Relaxed surfaces of MnGaAl2Ti4 (P4/mmm)

Miller indices refer to the conventional cell with roughly a = 5.6 Å, c = 4.0 Å. A slab's termination, or an adsorbate's site, needn't be the most stable one. Unless it was free, the lattice is the bulk crystal's, which may come from another functional.

A (110) slab (6 Al, 3 Ga, 3 Mn and 12 Ti atoms, net moment 1.1 μB), relaxed in r2SCAN with the first 8 atoms held:
24
Lattice="4.065 0 0 0 7.9417 0 0 0 24.6538" pbc="T T F"
Al 0 1.985 11.348
Ti 2.033 3.971 11.321
Al 0 5.956 11.348
Ti 2.033 0 11.374
Mn 0 0 13.333
Ti 2.033 1.959 13.333
Ga 0 3.971 13.333
Ti 2.033 5.983 13.333
Ti 2.033 0 7.398
Al 0 1.979 7.429
Al 0 5.962 7.429
Ti 2.033 3.971 7.505
Ga 0 0 9.339
Mn 0 3.971 9.35
Ti 2.033 2.011 9.37
Ti 2.033 5.93 9.37
Ti 2.033 0 15.279
Al 0 1.957 15.308
Al 0 5.985 15.308
Ti 2.033 3.971 15.397
Ga 0 0 17.247
Ti 2.033 1.869 17.252
Mn 0 3.971 17.258
Ti 2.033 6.073 17.252

A (100) slab (4 Al, 2 Ga, 2 Mn and 8 Ti atoms, net moment 1.4 μB), relaxed in r2SCAN with the first 8 atoms held:
16
Lattice="4.065 0 0 0 5.6156 0 0 0 24.5084" pbc="T T F"
Ti 2.033 1.385 10.12
Ti 2.033 4.231 10.12
Al 0 0 11.543
Ga 0 2.808 11.543
Ti 2.033 1.385 12.966
Ti 2.033 4.231 12.966
Mn 0 0 14.351
Al 0 2.808 14.351
Ti 2.033 1.304 7.48
Ti 2.033 4.312 7.48
Mn 0 0 8.745
Al 0 2.808 8.689
Ti 2.033 1.397 15.788
Ti 2.033 4.218 15.788
Ga 0 2.808 17.011
Al 0 0 17.066

A (201) slab (10 Al, 5 Ga, 5 Mn and 20 Ti atoms, net moment 5.5 μB), relaxed in r2SCAN:
40
Lattice="5.6156 0 0 0 9.881 0 0 0 23.9722" pbc="T T F"
Al 2.808 3.33 7.238
Mn 0 3.335 7.338
Al 0 8.283 7.326
Ga 2.808 8.295 7.338
Ti 1.383 0.888 7.465
Ti 4.232 0.888 7.465
Ti 1.382 5.865 7.474
Ti 4.234 5.865 7.474
Ti 1.39 4.238 9.637
Ti 4.225 4.238 9.637
Mn 0 6.692 9.634
Al 0 1.749 9.71
Ga 2.808 1.775 9.681
Al 2.808 6.709 9.691
Ti 1.375 9.179 9.707
Ti 4.241 9.179 9.707
Mn 0 0.153 11.986
Al 2.808 0.153 11.986
Ti 1.382 2.627 12.015
Ti 4.233 2.627 12.015
Al 0 5.094 11.986
Ga 2.808 5.094 11.986
Ti 1.382 7.561 11.957
Ti 4.233 7.561 11.957
Ti 1.375 1.008 14.266
Ti 4.241 1.008 14.266
Mn 0 3.496 14.338
Al 2.808 3.479 14.282
Ti 1.39 5.95 14.335
Ti 4.225 5.95 14.335
Al 0 8.439 14.262
Ga 2.808 8.412 14.291
Ti 1.382 4.322 16.499
Ti 4.234 4.322 16.499
Ti 1.383 9.3 16.508
Ti 4.232 9.3 16.508
Al 0 1.904 16.646
Ga 2.808 1.892 16.634
Mn 0 6.852 16.634
Al 2.808 6.858 16.734

A (101) slab (16 Al, 8 Ga, 8 Mn and 32 Ti atoms, net moment 7.1 μB), relaxed in r2SCAN:
64
Lattice="5.6156 0 0 0 13.865 0 0 0 27.8714" pbc="T T F"
Mn 0 0.164 7.345
Al 2.808 0.188 7.422
Ti 1.367 2.4 8.299
Ti 4.249 2.4 8.299
Ti 1.399 9.402 8.408
Ti 4.216 9.402 8.408
Al 0 11.674 8.946
Ga 2.808 11.72 8.889
Al 0 4.73 8.955
Ga 2.808 4.711 8.974
Ti 1.393 0.123 9.828
Ti 4.223 0.123 9.828
Ti 1.395 7.033 9.865
Ti 4.221 7.033 9.865
Mn 0 2.431 10.629
Mn 0 9.316 10.581
Al 2.808 2.438 10.672
Al 2.808 9.3 10.708
Ti 1.378 11.626 11.448
Ti 4.238 11.626 11.448
Ti 1.374 4.732 11.525
Ti 4.242 4.732 11.525
Al 0 0.106 12.291
Ga 2.808 0.11 12.294
Al 0 7.064 12.292
Ga 2.808 7.056 12.316
Ti 1.382 2.461 13.103
Ti 4.234 2.461 13.103
Ti 1.373 9.397 13.099
Ti 4.243 9.397 13.099
Mn 0 11.699 13.911
Al 2.808 11.707 13.908
Mn 0 4.768 13.96
Al 2.808 4.76 13.964
Ti 1.382 0.141 14.769
Ti 4.234 0.141 14.769
Ti 1.373 7.07 14.772
Ti 4.243 7.07 14.772
Al 0 2.496 15.581
Ga 2.808 2.492 15.577
Al 0 9.403 15.579
Ga 2.808 9.411 15.555
Ti 1.374 11.735 16.346
Ti 4.242 11.735 16.346
Ti 1.378 4.842 16.423
Ti 4.238 4.842 16.423
Mn 0 0.171 17.243
Al 2.808 0.165 17.199
Al 2.808 7.167 17.164
Mn 0 7.151 17.29
Ti 1.393 2.479 18.043
Ti 4.223 2.479 18.043
Ti 1.395 9.434 18.007
Ti 4.221 9.434 18.007
Al 0 4.793 18.925
Al 0 11.737 18.916
Ga 2.808 11.756 18.897
Ga 2.808 4.747 18.982
Ti 1.399 7.065 19.463
Ti 4.216 7.065 19.463
Ti 1.367 0.202 19.573
Ti 4.249 0.202 19.573
Al 2.808 2.414 20.449
Mn 0 2.438 20.526

A (210) slab (10 Al, 5 Ga, 5 Mn and 20 Ti atoms, net moment 0.8 μB), relaxed in r2SCAN with the first 14 atoms held:
40
Lattice="4.065 0 0 0 12.5569 0 0 0 27.2231" pbc="T T F"
Mn 0 5.023 11.72
Al 0 11.301 11.72
Ti 2.033 6.881 12.339
Ti 2.033 0.619 12.373
Al 0 2.511 12.975
Ga 0 8.79 12.975
Ti 2.033 4.403 13.578
Ti 2.033 10.699 13.612
Mn 0 0 14.231
Al 0 6.278 14.231
Ti 2.033 1.858 14.85
Ti 2.033 8.154 14.884
Ga 0 3.767 15.487
Al 0 10.046 15.487
Ti 2.033 10.749 7.62
Al 0 0.038 8.052
Ga 0 6.265 8.181
Ti 2.033 1.862 8.622
Ti 2.033 8.106 8.593
Al 0 3.735 9.231
Mn 0 10.036 9.197
Ti 2.033 5.553 9.824
Ti 2.033 11.967 9.882
Ga 0 1.273 10.472
Al 0 7.529 10.483
Ti 2.033 9.428 10.996
Ti 2.033 3.129 11.122
Ti 2.033 11.931 16.047
Ti 2.033 5.684 16.124
Al 0 1.19 16.693
Mn 0 7.524 16.733
Ti 2.033 3.09 17.343
Ti 2.033 9.48 17.391
Al 0 5.059 18.024
Ga 0 11.292 17.957
Ti 2.033 0.558 18.534
Ti 2.033 6.916 18.535
Mn 0 2.469 19.102
Al 0 8.77 19.068
Ti 2.033 4.201 19.713

A (310) slab (12 Al, 6 Ga, 6 Mn and 24 Ti atoms, net moment 2.2 μB), relaxed in r2SCAN with the first 20 atoms held:
48
Lattice="4.065 0 0 0 17.7581 0 0 0 27.1187" pbc="T T F"
Ti 2.033 0.9 11.766
Ga 0 5.327 11.79
Ti 2.033 9.755 11.813
Mn 0 14.206 11.79
Al 0 2.664 12.677
Ti 2.033 7.127 12.689
Al 0 11.543 12.677
Ti 2.033 15.958 12.665
Ti 2.033 13.331 13.541
Ga 0 0 13.565
Ti 2.033 4.428 13.589
Mn 0 8.879 13.565
Ti 2.033 10.631 14.441
Ti 2.033 1.8 14.465
Al 0 6.215 14.453
Al 0 15.094 14.453
Mn 0 3.552 15.341
Ti 2.033 8.003 15.317
Ga 0 12.431 15.341
Ti 2.033 16.858 15.365
Al 0 0.896 7.543
Ti 2.033 2.695 8.395
Ga 0 16.044 8.398
Ti 2.033 0.032 9.117
Al 0 4.465 9.189
Al 0 13.356 9.22
Mn 0 1.814 10.043
Ti 2.033 6.202 10.045
Ti 2.033 15.101 9.99
Ga 0 10.72 10.163
Ti 2.033 3.54 10.916
Al 0 8.032 10.914
Ti 2.033 12.434 10.886
Al 0 16.883 10.909
Al 0 9.695 16.18
Ti 2.033 14.228 16.241
Al 0 0.886 16.293
Ti 2.033 5.385 16.251
Ti 2.033 2.701 16.905
Ga 0 7.105 17.069
Ti 2.033 11.472 17.053
Mn 0 15.935 17.141
Ti 2.033 8.785 17.925
Ti 2.033 17.571 17.913
Al 0 13.287 18.031
Mn 0 10.589 18.732
Ti 2.033 15.034 18.755
Ti 2.033 12.169 19.591
